Relaxed point defects in Cd2STe (P3m1)

Each is one defect in a periodic cell, named by the atoms that it adds and removes. Nearby atoms may have rearranged, and its site needn't be the most stable one. Unless it was free, the lattice is the bulk crystal's, which may come from another functional.

Cd in place of one Te atom (Cd25S12Te11, charge -1, atomic moments summing to 0.5 μB), relaxed in r2SCAN:
48
Lattice="8.787 0 -7.2021 -4.3935 7.6097 -7.2021 4.3935 7.6097 7.2021" pbc="T T T"
Cd 6.422 9.261 -8.847
Te 2.347 8.877 -8.434
Te 4.702 5.4 -8.2
Cd 4.494 2.769 -7.239
Cd 2.251 6.334 -7.242
Cd 6.693 13.857 -7.22
Cd 6.876 7.072 -6.998
Cd 4.457 10.132 -7.04
Cd 8.394 9.553 -6.838
S 8.705 2.669 -4.912
S 0.117 10.185 -4.873
S -2.224 6.314 -4.848
S 4.399 2.596 -4.677
S 2.202 6.382 -4.691
S 6.625 13.986 -4.666
S 6.612 6.411 -4.516
S 4.41 10.16 -4.531
S 8.796 10.227 -4.417
Cd -2.201 8.923 -4.246
Cd 6.64 1.351 -4.101
Cd -0.03 5.144 -4.038
Cd 4.399 5.132 -3.997
Cd 8.808 5.084 -3.987
Cd 4.424 12.735 -3.972
Cd 2.166 8.901 -3.943
Cd 8.839 12.801 -3.851
Cd 6.616 8.911 -3.766
Te 2.171 1.187 -1.16
Te 4.423 5.102 -1.159
Te -0.124 5.262 -1.205
Te 8.795 5.041 -1.111
Te 10.949 8.81 -1.122
Te 2.03 8.919 -1.085
Te -0.139 12.214 -1.124
Te 4.41 12.697 -1.134
Te 6.6 9.002 -0.948
Cd 4.477 2.489 -0.195
Cd -0.038 2.675 -0.242
Cd 2 13.759 -0.175
Cd 2.19 6.322 -0.061
Cd 6.625 6.371 0.018
Cd 4.252 10.151 0.025
S 2.219 6.351 2.511
S 6.587 6.351 2.569
S 4.377 10.179 2.568
Cd 4.388 5.024 3.232
Cd 6.599 8.915 3.202
Cd 2.209 8.873 3.254

One S vacancy (Cd48S23Te24, charge +2), relaxed in r2SCAN:
95
Lattice="0 0 14.4042 13.1804 7.6097 0 0 15.2194 0" pbc="T T T"
S 6.578 6.337 2.518
S 2.279 6.467 2.51
S 0.005 10.179 2.516
S 4.4 10.156 2.466
S 8.654 10.163 2.508
S 2.268 13.837 2.51
S 6.619 13.95 2.516
S 10.919 14.074 2.509
S 4.538 17.768 2.511
S 8.795 17.763 2.466
S 10.927 21.448 2.51
Cd 6.48 8.848 3.226
Cd 2.228 9.01 3.226
Cd 4.496 12.612 3.228
Cd 6.717 16.461 3.228
Cd 10.966 16.615 3.226
Cd 8.706 20.218 3.226
Cd 4.424 5.094 3.274
Cd 0.008 12.667 3.273
Cd 8.776 12.708 3.272
Cd 0.011 5.939 3.432
Cd 10.242 8.457 3.432
Cd 2.946 16.069 3.432
Te 8.758 5.072 6.048
Te 2.179 8.897 6.047
Te 6.572 8.865 6.048
Te 6.593 16.476 6.048
Te 10.984 16.513 6.046
Te 4.361 5.063 6.077
Te 10.964 8.878 6.069
Te 4.408 12.68 6.05
Te 8.803 12.677 6.076
Te 13.171 12.696 6.062
Te 2.199 16.484 6.061
Te 13.172 20.328 6.076
Cd 6.568 6.334 7.193
Cd 10.946 6.329 7.201
Cd 2.19 6.373 7.205
Cd 4.384 10.144 7.189
Cd 8.748 10.139 7.204
Cd 13.175 10.15 7.191
Cd 2.218 13.935 7.204
Cd 6.597 13.947 7.192
Cd 10.976 13.989 7.2
Cd 4.411 17.742 7.201
Cd 8.778 17.757 7.188
Cd 13.172 17.779 7.192
S 4.398 2.55 9.729
S 6.582 6.35 9.724
S 10.974 6.338 9.73
S 2.197 6.36 9.733
S 4.387 10.158 9.721
S 8.768 10.156 9.731
S 13.175 10.154 9.729
S 2.195 13.952 9.731
S 6.588 13.959 9.722
S 10.968 13.972 9.728
S 8.779 17.764 9.718
S 13.176 17.769 9.723
Cd 4.395 5.088 10.402
Cd 8.77 5.077 10.396
Cd 2.194 8.903 10.399
Cd 6.57 8.883 10.396
Cd 10.941 8.867 10.381
Cd 4.398 12.687 10.396
Cd 8.773 12.698 10.397
Cd 13.171 12.739 10.384
Cd 2.229 16.476 10.388
Cd 6.593 16.492 10.395
Cd 10.975 16.514 10.394
Cd 13.175 20.294 10.399
Te 4.39 5.072 13.242
Te 8.759 5.069 13.226
Te 0.003 5.21 13.238
Te 6.57 8.848 13.224
Te 10.847 8.81 13.231
Te 2.175 8.907 13.227
Te 0 12.697 13.24
Te 4.428 12.677 13.224
Te 8.793 12.684 13.238
Te 2.312 16.417 13.24
Te 6.599 16.462 13.224
Te 10.997 16.514 13.225
Cd 13.169 10.141 13.523
Cd 4.391 10.142 14.322
Cd 8.784 17.751 14.319
Cd 6.585 6.332 14.382
Cd 2.25 6.396 14.37
Cd 8.706 10.171 14.368
Cd 2.223 13.877 14.371
Cd 6.603 13.945 14.379
Cd 10.935 14.002 14.369
Cd 4.459 17.777 14.372
Cd 13.174 17.776 14.379
Cd 10.965 21.495 14.37
